Relaxed structures from a DFT study of interstitial He at the coherent twin boundary on (111) in CdTe (F-43m)

They can include metastable forms and reference structures, such as a clean host or a free molecule. Learned potentials proposed many of the starting structures, and made any amorphous part.

A guest at one site (Cd120HeTe120), relaxed in r2SCAN:
241
Lattice="13.9106 -8.0313 0 0 16.0625 0 0 0 37.8799" pbc="T T T"
Te 11.592 -4.015 2.828
Te 0.005 0.003 2.825
Te 4.637 0.003 2.829
Te 9.274 0.003 2.829
Te 13.906 0.003 2.826
Te 2.321 4.014 2.829
Te 6.955 4.016 2.833
Te 11.59 4.014 2.829
Te 4.639 8.03 2.829
Te 9.272 8.03 2.829
Te 2.319 12.047 2.828
Te 6.955 12.041 2.825
Cd 9.276 -5.356 3.775
Cd 2.321 -1.339 3.775
Cd 6.956 -1.343 3.761
Cd 11.59 -1.339 3.775
Cd 0.001 2.68 3.775
Cd 4.638 2.678 3.786
Cd 9.273 2.678 3.786
Cd 2.316 6.695 3.761
Cd 6.956 6.692 3.786
Cd 11.596 6.695 3.761
Cd 0 10.711 3.775
Cd 4.635 10.707 3.775
Te 6.956 -1.366 6.602
Te 2.324 -1.337 6.615
Te 11.587 -1.337 6.615
Te 0.005 2.681 6.615
Te 4.643 2.681 6.624
Te 9.268 2.68 6.624
Te 13.906 2.681 6.615
Te 2.294 6.707 6.602
Te 6.955 6.686 6.624
Te 11.616 6.707 6.602
Te 4.636 10.703 6.615
Te 9.275 10.703 6.615
Cd 11.598 -6.685 7.569
Cd 9.278 -2.685 7.57
Cd 13.902 -2.676 7.569
Cd 2.325 1.342 7.564
Cd 6.955 1.294 7.558
Cd 11.587 1.342 7.564
Cd 4.598 5.377 7.559
Cd 9.313 5.377 7.558
Cd 2.313 9.378 7.569
Cd 6.956 9.363 7.564
Cd 0.009 13.387 7.569
Cd 4.634 13.377 7.569
He 6.955 4.016 8.782
Te 11.598 -6.688 10.413
Te 9.274 -2.684 10.413
Te 13.903 -2.674 10.413
Te 2.321 1.341 10.409
Te 6.955 1.304 10.415
Te 11.589 1.341 10.41
Te 4.607 5.372 10.416
Te 9.304 5.372 10.415
Te 2.312 9.374 10.413
Te 6.955 9.367 10.409
Te 0.007 13.389 10.413
Te 4.636 13.378 10.413
Cd 4.646 2.682 11.343
Cd 9.264 2.683 11.343
Cd 6.955 6.683 11.343
Cd 6.955 -1.362 11.375
Cd 2.324 -1.335 11.36
Cd 11.586 -1.335 11.36
Cd 0.006 2.681 11.36
Cd 13.905 2.681 11.36
Cd 2.297 6.705 11.375
Cd 11.613 6.705 11.375
Cd 4.637 10.702 11.36
Cd 9.274 10.702 11.36
Te 9.274 -5.356 14.198
Te 2.32 -1.337 14.199
Te 6.955 -1.343 14.21
Te 11.59 -1.337 14.199
Te 0.001 2.679 14.199
Te 4.639 2.679 14.187
Te 9.271 2.679 14.187
Te 13.909 2.679 14.198
Te 2.314 6.696 14.21
Te 6.955 6.691 14.187
Te 11.597 6.696 14.21
Te 4.636 10.707 14.199
Cd 11.592 -4.015 15.144
Cd 0.005 0.003 15.15
Cd 4.637 0.005 15.143
Cd 9.273 0.005 15.142
Cd 2.322 4.014 15.142
Cd 6.955 4.016 15.141
Cd 11.588 4.014 15.142
Cd 4.641 8.029 15.142
Cd 9.269 8.029 15.143
Cd 2.318 12.047 15.144
Cd 13.905 0.004 15.15
Cd 6.955 12.041 15.15
Te 6.955 -4.017 17.989
Te 11.592 -4.015 17.983
Te 0.001 0.001 17.988
Te 4.637 0.002 17.983
Te 9.274 0.002 17.983
Te 13.909 0.001 17.989
Te 2.319 4.015 17.983
Te 6.955 4.016 17.981
Te 11.591 4.015 17.983
Te 4.638 8.031 17.983
Te 9.272 8.031 17.983
Te 2.318 12.047 17.983
Cd 11.591 -6.693 18.929
Cd 4.636 -2.675 18.929
Cd 9.274 -2.675 18.929
Cd 2.32 1.34 18.933
Cd 6.955 1.34 18.93
Cd 11.59 1.34 18.933
Cd 0.001 5.353 18.929
Cd 4.637 5.354 18.93
Cd 9.273 5.354 18.93
Cd 2.32 9.37 18.929
Cd 6.955 9.368 18.933
Cd -0.001 13.385 18.929
Te 11.592 -6.693 21.769
Te 4.637 -2.677 21.769
Te 9.274 -2.676 21.769
Te 2.319 1.339 21.772
Te 6.955 1.339 21.769
Te 11.592 1.339 21.772
Te 0 5.354 21.769
Te 4.637 5.354 21.769
Te 9.273 5.354 21.769
Te 2.319 9.37 21.769
Te 6.955 9.37 21.772
Te 0 13.385 21.769
Cd 9.274 -5.353 22.716
Cd 2.318 -1.339 22.716
Cd 6.955 -1.338 22.715
Cd 11.592 -1.339 22.716
Cd -0.001 2.677 22.716
Cd 4.637 2.678 22.717
Cd 9.273 2.678 22.717
Cd 2.318 6.693 22.715
Cd 6.955 6.692 22.717
Cd 11.592 6.693 22.715
Cd 0 10.708 22.716
Cd 4.636 10.709 22.716
Te 9.274 -5.354 25.556
Te 2.318 -1.339 25.556
Te 6.955 -1.338 25.555
Te 11.592 -1.339 25.555
Te 0 2.677 25.556
Te 4.637 2.677 25.556
Te 9.273 2.677 25.556
Te 2.318 6.693 25.555
Te 6.955 6.693 25.556
Te 11.592 6.693 25.555
Te 0 10.708 25.556
Te 4.637 10.709 25.556
Cd 6.955 -4.015 26.506
Cd 11.592 -4.016 26.506
Cd 0 0 26.506
Cd 4.637 0 26.506
Cd 9.274 0 26.506
Cd 2.318 4.016 26.506
Cd 6.955 4.016 26.506
Cd 11.592 4.016 26.506
Cd 0 8.031 26.506
Cd 4.636 8.031 26.506
Cd 9.274 8.031 26.506
Cd 2.318 12.047 26.506
Te 6.955 -4.016 29.351
Te 11.592 -4.016 29.351
Te 0 0 29.351
Te 4.637 0 29.351
Te 9.274 0 29.351
Te 2.318 4.016 29.351
Te 6.955 4.016 29.351
Te 11.592 4.016 29.351
Te 0 8.031 29.351
Te 4.637 8.031 29.351
Te 9.274 8.031 29.351
Te 2.319 12.047 29.351
Cd 9.274 -5.354 30.297
Cd 2.319 -1.339 30.297
Cd 6.956 -1.339 30.298
Cd 11.593 -1.339 30.297
Cd 0 2.677 30.298
Cd 4.637 2.677 30.297
Cd 9.274 2.677 30.297
Cd 2.319 6.693 30.298
Cd 6.956 6.693 30.297
Cd 11.592 6.693 30.298
Cd 0 10.708 30.297
Cd 4.637 10.708 30.298
Te 9.274 -5.354 33.136
Te 2.318 -1.339 33.137
Te 6.956 -1.338 33.137
Te 11.593 -1.339 33.136
Te 0 2.677 33.137
Te 4.638 2.677 33.136
Te 9.274 2.677 33.136
Te 2.319 6.692 33.137
Te 6.955 6.692 33.136
Te 11.592 6.692 33.137
Te 0.001 10.708 33.137
Te 4.637 10.709 33.137
Cd 11.592 -6.693 34.083
Cd 4.637 -2.677 34.083
Cd 9.274 -2.677 34.083
Cd 2.319 1.339 34.081
Cd 6.956 1.339 34.083
Cd 11.592 1.339 34.081
Cd 0.001 5.354 34.083
Cd 4.637 5.354 34.083
Cd 9.274 5.354 34.083
Cd 2.319 9.37 34.083
Cd 6.956 9.369 34.081
Cd 0 13.385 34.083
Te 11.592 -6.693 36.923
Te 4.637 -2.676 36.923
Te 9.274 -2.677 36.923
Te 2.32 1.339 36.92
Te 6.956 1.339 36.923
Te 11.591 1.339 36.92
Te 0.001 5.354 36.923
Te 4.638 5.354 36.923
Te 9.273 5.354 36.923
Te 2.319 9.369 36.923
Te 6.956 9.369 36.92
Te 0 13.385 36.923
Cd 6.956 -4.017 37.866
Cd 11.593 -4.016 37.868
Cd 0.002 0.001 37.866
Cd 4.637 0.001 37.869
Cd 9.274 0.001 37.869
Cd 13.909 0.001 37.866
Cd 2.32 4.015 37.869
Cd 6.956 4.015 37.873
Cd 11.592 4.015 37.869
Cd 4.638 8.031 37.869
Cd 9.273 8.03 37.869
Cd 2.319 12.047 37.868

A guest at one site (Cd120HeTe120), relaxed in r2SCAN:
241
Lattice="13.9106 -8.0313 0 0 16.0625 0 0 0 37.8799" pbc="T T T"
Te 6.957 -4.015 2.827
Te 11.595 -4.016 2.829
Te 0.002 0 2.83
Te 4.638 0 2.829
Te 9.275 0 2.825
Te 2.32 4.015 2.829
Te 6.957 4.016 2.827
Te 11.594 4.017 2.829
Te 0.002 8.031 2.827
Te 4.639 8.032 2.825
Te 9.276 8.031 2.829
Te 2.32 12.048 2.829
Cd 9.275 -5.353 3.772
Cd 2.32 -1.338 3.777
Cd 6.958 -1.338 3.771
Cd 11.593 -1.338 3.772
Cd 0.002 2.677 3.778
Cd 4.639 2.678 3.773
Cd 9.276 2.677 3.771
Cd 2.321 6.693 3.772
Cd 6.956 6.694 3.772
Cd 11.594 6.693 3.777
Cd 0.002 10.708 3.773
Cd 4.638 10.708 3.771
Te 9.273 -5.353 6.612
Te 2.319 -1.338 6.617
Te 6.959 -1.337 6.611
Te 11.592 -1.337 6.611
Te 0.002 2.675 6.617
Te 4.64 2.679 6.612
Te 9.275 2.675 6.611
Te 2.322 6.695 6.611
Te 6.955 6.694 6.611
Te 11.596 6.695 6.617
Te 0.002 10.707 6.612
Te 4.639 10.706 6.611
Cd 11.589 -6.689 7.569
Cd 4.64 -2.677 7.552
Cd 9.275 -2.677 7.565
Cd 2.325 1.341 7.569
Cd 6.957 1.34 7.565
Cd 11.594 1.339 7.565
Cd 0.002 5.356 7.552
Cd 4.639 5.354 7.565
Cd 9.275 5.354 7.552
Cd 2.32 9.371 7.565
Cd 6.957 9.37 7.565
Cd 0.001 13.381 7.569
Te 11.593 -6.692 10.41
Te 4.664 -2.692 10.399
Te 9.279 -2.678 10.41
Te 2.32 1.34 10.41
Te 6.954 1.336 10.409
Te 11.593 1.343 10.41
Te 9.249 5.34 10.399
Te 0.001 5.385 10.399
Te 4.634 5.353 10.41
Te 2.32 9.374 10.41
Te 6.96 9.368 10.409
Te 0.002 13.386 10.41
Cd 2.36 -1.361 11.342
Cd 0.001 2.725 11.343
Cd 11.553 6.669 11.342
Cd 9.279 -5.356 11.357
Cd 6.967 -1.337 11.362
Cd 11.587 -1.33 11.362
Cd 4.635 2.675 11.357
Cd 9.271 2.668 11.362
Cd 2.327 6.701 11.362
Cd 6.946 6.695 11.362
Cd 0.001 10.714 11.357
Cd 4.642 10.699 11.362
He 0.001 0 12.307
Te 9.278 -5.355 14.197
Te 2.321 -1.339 14.199
Te 6.958 -1.338 14.199
Te 11.593 -1.337 14.199
Te 0.002 2.679 14.199
Te 4.636 2.676 14.197
Te 9.274 2.677 14.199
Te 2.32 6.695 14.199
Te 6.956 6.692 14.199
Te 11.592 6.693 14.199
Te 0.002 10.712 14.197
Te 4.64 10.708 14.199
Cd 6.96 -4.017 15.143
Cd 11.597 -4.015 15.144
Cd 4.636 -0.003 15.145
Cd 9.275 0.001 15.146
Cd 2.316 4.016 15.144
Cd 6.953 4.014 15.143
Cd 11.592 4.019 15.144
Cd 0.001 8.036 15.143
Cd 4.639 8.032 15.146
Cd 9.276 8.029 15.144
Cd 2.322 12.05 15.144
Cd 0.001 0 15.194
Te 6.956 -4.015 17.984
Te 11.592 -4.014 17.985
Te 0.002 0.001 18.018
Te 4.64 0 17.985
Te 9.275 0 17.986
Te 2.321 4.017 17.985
Te 6.957 4.016 17.983
Te 11.593 4.014 17.985
Te 0.002 8.031 17.984
Te 4.638 8.032 17.986
Te 9.274 8.032 17.985
Te 2.32 12.046 17.985
Cd 11.584 -6.687 18.939
Cd 4.638 -2.677 18.931
Cd 9.274 -2.677 18.931
Cd 2.33 1.344 18.938
Cd 6.958 1.34 18.932
Cd 11.595 1.338 18.931
Cd 0.001 5.354 18.931
Cd 4.64 5.354 18.932
Cd 9.276 5.354 18.931
Cd 2.319 9.369 18.932
Cd 6.956 9.371 18.931
Cd 0.001 13.375 18.938
Te 11.592 -6.692 21.777
Te 4.639 -2.677 21.771
Te 9.275 -2.677 21.771
Te 2.322 1.34 21.777
Te 6.957 1.339 21.771
Te 11.594 1.338 21.771
Te 0.002 5.354 21.771
Te 4.639 5.354 21.771
Te 9.275 5.354 21.771
Te 2.32 9.369 21.771
Te 6.956 9.37 21.771
Te 0.002 13.383 21.777
Cd 9.273 -5.353 22.72
Cd 2.321 -1.339 22.718
Cd 6.957 -1.338 22.717
Cd 11.593 -1.339 22.717
Cd 0.002 2.678 22.718
Cd 4.641 2.678 22.72
Cd 9.276 2.677 22.717
Cd 2.32 6.692 22.717
Cd 6.957 6.693 22.717
Cd 11.593 6.692 22.718
Cd 0.002 10.705 22.72
Cd 4.638 10.708 22.717
Te 9.275 -5.354 25.559
Te 2.32 -1.339 25.558
Te 6.957 -1.338 25.557
Te 11.594 -1.339 25.557
Te 0.002 2.677 25.558
Te 4.64 2.678 25.559
Te 9.276 2.677 25.557
Te 2.32 6.692 25.557
Te 6.957 6.693 25.557
Te 11.594 6.692 25.558
Te 0.002 10.707 25.559
Te 4.638 10.708 25.557
Cd 6.956 -4.015 26.508
Cd 11.594 -4.016 26.508
Cd 0.002 0 26.507
Cd 4.639 0 26.508
Cd 9.275 0 26.507
Cd 2.32 4.016 26.508
Cd 6.958 4.016 26.508
Cd 11.594 4.015 26.508
Cd 0.002 8.03 26.508
Cd 4.639 8.031 26.507
Cd 9.275 8.031 26.508
Cd 2.32 12.047 26.508
Te 6.957 -4.016 29.352
Te 11.594 -4.016 29.352
Te 0.002 0 29.352
Te 4.639 0 29.352
Te 9.276 0 29.352
Te 2.32 4.016 29.352
Te 6.958 4.016 29.352
Te 11.594 4.016 29.352
Te 0.002 8.031 29.352
Te 4.639 8.031 29.352
Te 9.276 8.031 29.352
Te 2.321 12.047 29.352
Cd 9.276 -5.354 30.298
Cd 2.32 -1.339 30.298
Cd 6.958 -1.338 30.299
Cd 11.594 -1.339 30.298
Cd 0.002 2.677 30.298
Cd 4.639 2.677 30.298
Cd 9.276 2.677 30.299
Cd 2.321 6.693 30.298
Cd 6.957 6.693 30.298
Cd 11.594 6.693 30.298
Cd 0.002 10.708 30.298
Cd 4.639 10.708 30.298
Te 9.276 -5.354 33.137
Te 2.32 -1.338 33.137
Te 6.957 -1.339 33.137
Te 11.594 -1.338 33.137
Te 0.002 2.677 33.137
Te 4.639 2.677 33.137
Te 9.276 2.677 33.137
Te 2.32 6.693 33.137
Te 6.957 6.693 33.137
Te 11.594 6.693 33.137
Te 0.002 10.709 33.137
Te 4.639 10.708 33.137
Cd 11.594 -6.693 34.083
Cd 4.639 -2.677 34.083
Cd 9.276 -2.677 34.083
Cd 2.32 1.339 34.083
Cd 6.957 1.338 34.083
Cd 11.594 1.339 34.083
Cd 0.002 5.354 34.083
Cd 4.639 5.354 34.083
Cd 9.276 5.354 34.083
Cd 2.32 9.37 34.083
Cd 6.958 9.37 34.083
Cd 0.002 13.386 34.083
Te 11.595 -6.693 36.923
Te 4.639 -2.677 36.922
Te 9.276 -2.678 36.922
Te 2.32 1.338 36.923
Te 6.957 1.339 36.922
Te 11.594 1.339 36.922
Te 0.002 5.354 36.922
Te 4.638 5.354 36.922
Te 9.276 5.354 36.922
Te 2.32 9.371 36.922
Te 6.958 9.37 36.922
Te 0.002 13.386 36.923
Cd 6.957 -4.015 37.867
Cd 11.595 -4.016 37.869
Cd 0.002 0 37.87
Cd 4.638 0 37.869
Cd 9.276 0 37.866
Cd 2.32 4.016 37.869
Cd 6.957 4.016 37.867
Cd 11.594 4.016 37.869
Cd 0.002 8.031 37.867
Cd 4.639 8.031 37.866
Cd 9.276 8.031 37.869
Cd 2.32 12.048 37.869

A guest at one site (Cd120HeTe120), relaxed in r2SCAN:
241
Lattice="13.9106 -8.0313 0 0 16.0625 0 0 0 37.8799" pbc="T T T"
Te 6.957 -4.018 2.827
Te 11.593 -4.015 2.827
Te 0.002 0 2.828
Te 4.639 -0.001 2.827
Te 9.276 0 2.828
Te 2.321 4.015 2.827
Te 6.957 4.015 2.827
Te 11.596 4.016 2.827
Te 0.001 8.031 2.827
Te 4.639 8.031 2.828
Te 9.277 8.031 2.827
Te 2.321 12.045 2.827
Cd 9.276 -5.355 3.775
Cd 2.321 -1.341 3.771
Cd 6.957 -1.341 3.771
Cd 11.594 -1.339 3.775
Cd 0.001 2.678 3.771
Cd 4.639 2.677 3.774
Cd 9.277 2.678 3.771
Cd 2.319 6.693 3.771
Cd 6.959 6.693 3.771
Cd 11.595 6.692 3.775
Cd 0.002 10.708 3.775
Cd 4.639 10.707 3.775
Te 9.276 -5.355 6.615
Te 6.957 -1.342 6.61
Te 11.594 -1.339 6.614
Te -0.001 2.678 6.61
Te 4.639 2.677 6.613
Te 9.279 2.678 6.61
Te 2.318 6.694 6.61
Te 6.96 6.694 6.61
Te 11.595 6.693 6.614
Te 0.002 10.708 6.615
Te 4.639 10.707 6.614
Te 2.321 14.72 6.61
Cd 11.594 -6.693 7.565
Cd 4.639 -2.678 7.565
Cd 9.276 -2.678 7.566
Cd 2.317 1.336 7.553
Cd 6.961 1.336 7.553
Cd 11.594 1.338 7.565
Cd 0.002 5.354 7.565
Cd 4.639 5.358 7.553
Cd 9.276 5.354 7.565
Cd 2.321 9.369 7.565
Cd 6.958 9.369 7.565
Cd 0.002 13.385 7.565
Te 11.594 -6.692 10.41
Te 4.638 -2.678 10.409
Te 9.275 -2.677 10.41
Te 2.311 1.333 10.396
Te 6.966 1.333 10.397
Te 11.593 1.339 10.41
Te 0.001 5.354 10.409
Te 4.638 5.364 10.397
Te 9.275 5.354 10.409
Te 2.32 9.369 10.41
Te 6.957 9.369 10.41
Te 0.002 13.385 10.41
Cd 4.638 2.677 11.298
Cd 9.275 -5.355 11.357
Cd 2.321 -1.339 11.359
Cd 6.956 -1.339 11.359
Cd 11.593 -1.339 11.356
Cd 0.001 2.678 11.359
Cd 9.275 2.678 11.359
Cd 2.319 6.692 11.358
Cd 6.958 6.692 11.359
Cd 11.594 6.693 11.356
Cd 0.001 10.708 11.357
Cd 4.638 10.707 11.356
Te 4.638 2.676 14.13
Te 9.275 -5.355 14.195
Te 2.322 -1.336 14.198
Te 6.955 -1.337 14.198
Te 11.594 -1.339 14.195
Te 0.005 2.677 14.198
Te 9.273 2.677 14.198
Te 2.321 6.69 14.198
Te 6.956 6.69 14.198
Te 11.594 6.692 14.195
Te 0.002 10.708 14.195
Te 4.639 10.708 14.195
Cd 6.956 -4.015 15.14
Cd 11.595 -4.017 15.14
Cd 0 -0.001 15.142
Cd 4.638 0.009 15.15
Cd 9.276 -0.001 15.142
Cd 2.329 4.011 15.149
Cd 6.948 4.01 15.149
Cd 11.592 4.015 15.14
Cd 0.002 8.03 15.14
Cd 4.638 8.032 15.142
Cd 9.274 8.03 15.14
Cd 2.321 12.048 15.14
He 4.639 2.676 17.035
Te 11.579 -4.012 17.981
Te 4.639 -0.062 18.005
Te 0.008 0.003 17.983
Te 9.27 0.003 17.983
Te 13.901 0.01 17.981
Te 2.267 4.045 18.005
Te 7.01 4.046 18.004
Te 11.609 4.02 17.981
Te 4.639 8.024 17.983
Te 9.287 8.041 17.981
Te 2.317 12.031 17.981
Te 6.961 12.031 17.981
Cd 11.604 -6.685 18.932
Cd 9.264 -2.673 18.932
Cd 2.331 1.344 18.924
Cd 6.947 1.344 18.923
Cd 11.584 1.346 18.932
Cd 4.639 5.342 18.924
Cd 2.319 9.357 18.932
Cd 6.959 9.357 18.932
Cd 0.014 13.39 18.932
Cd 13.866 -2.651 18.95
Cd 9.322 5.38 18.95
Cd 4.639 13.331 18.951
Te 11.596 -6.692 21.771
Te 9.274 -2.677 21.771
Te 13.905 -2.673 21.785
Te 2.322 1.339 21.767
Te 6.956 1.339 21.767
Te 11.592 1.339 21.771
Te 4.639 5.351 21.768
Te 9.284 5.358 21.785
Te 2.32 9.367 21.771
Te 6.958 9.367 21.771
Te 0.005 13.385 21.771
Te 4.639 13.376 21.785
Cd 9.276 -5.355 22.716
Cd 2.321 -1.337 22.717
Cd 6.957 -1.337 22.717
Cd 11.587 -1.335 22.725
Cd 0.005 2.676 22.717
Cd 4.639 2.676 22.719
Cd 9.273 2.676 22.717
Cd 2.323 6.69 22.717
Cd 6.956 6.69 22.717
Cd 11.603 6.697 22.725
Cd 0.002 10.707 22.716
Cd 4.639 10.699 22.725
Te 9.276 -5.355 25.556
Te 2.321 -1.339 25.557
Te 6.957 -1.339 25.557
Te 11.592 -1.338 25.563
Te 0.003 2.676 25.557
Te 4.639 2.676 25.558
Te 9.276 2.676 25.557
Te 2.321 6.691 25.557
Te 6.957 6.691 25.557
Te 11.597 6.694 25.563
Te 0.003 10.708 25.556
Te 4.639 10.704 25.563
Cd 6.958 -4.016 26.507
Cd 11.595 -4.017 26.507
Cd 0.005 0.001 26.511
Cd 4.639 -0.001 26.508
Cd 9.273 0.001 26.511
Cd 2.321 4.015 26.508
Cd 6.958 4.015 26.508
Cd 11.595 4.014 26.507
Cd 0.003 8.031 26.507
Cd 4.639 8.027 26.511
Cd 9.275 8.031 26.507
Cd 2.32 12.047 26.507
Te 6.959 -4.016 29.352
Te 11.595 -4.017 29.352
Te 0.004 -0.001 29.355
Te 4.64 -0.001 29.352
Te 9.276 -0.001 29.355
Te 2.322 4.015 29.352
Te 6.958 4.015 29.352
Te 11.595 4.014 29.352
Te 0.003 8.03 29.352
Te 4.64 8.029 29.355
Te 9.276 8.03 29.352
Te 2.321 12.046 29.352
Cd 9.277 -5.355 30.298
Cd 2.322 -1.34 30.299
Cd 6.958 -1.34 30.299
Cd 11.596 -1.34 30.298
Cd 0.003 2.677 30.299
Cd 4.64 2.676 30.299
Cd 9.277 2.677 30.299
Cd 2.321 6.691 30.299
Cd 6.959 6.691 30.299
Cd 11.595 6.692 30.298
Cd 0.003 10.707 30.298
Cd 4.64 10.708 30.298
Te 9.276 -5.355 33.137
Te 2.322 -1.34 33.138
Te 6.958 -1.34 33.138
Te 11.595 -1.34 33.137
Te 0.003 2.677 33.138
Te 4.64 2.676 33.137
Te 9.276 2.677 33.138
Te 2.321 6.692 33.138
Te 6.958 6.692 33.138
Te 11.595 6.692 33.137
Te 0.003 10.707 33.137
Te 4.64 10.708 33.137
Cd 11.595 -6.694 34.082
Cd 4.64 -2.678 34.084
Cd 9.277 -2.678 34.082
Cd 2.321 1.338 34.083
Cd 6.958 1.338 34.083
Cd 11.595 1.337 34.083
Cd 0.002 5.354 34.084
Cd 4.64 5.353 34.083
Cd 9.277 5.354 34.084
Cd 2.321 9.369 34.083
Cd 6.958 9.369 34.083
Cd 0.003 13.385 34.083
Te 11.595 -6.693 36.922
Te 4.639 -2.678 36.923
Te 9.276 -2.678 36.922
Te 2.321 1.338 36.922
Te 6.958 1.338 36.922
Te 11.594 1.338 36.922
Te 0.002 5.354 36.923
Te 4.639 5.354 36.922
Te 9.277 5.354 36.923
Te 2.321 9.369 36.922
Te 6.958 9.369 36.922
Te 0.003 13.385 36.922
Cd 6.958 -4.017 37.868
Cd 11.594 -4.016 37.868
Cd 0.003 -0.001 37.868
Cd 4.64 -0.001 37.868
Cd 9.277 -0.001 37.868
Cd 2.321 4.015 37.868
Cd 6.958 4.015 37.868
Cd 11.596 4.015 37.868
Cd 0.002 8.031 37.868
Cd 4.64 8.031 37.868
Cd 9.277 8.031 37.868
Cd 2.321 12.045 37.868
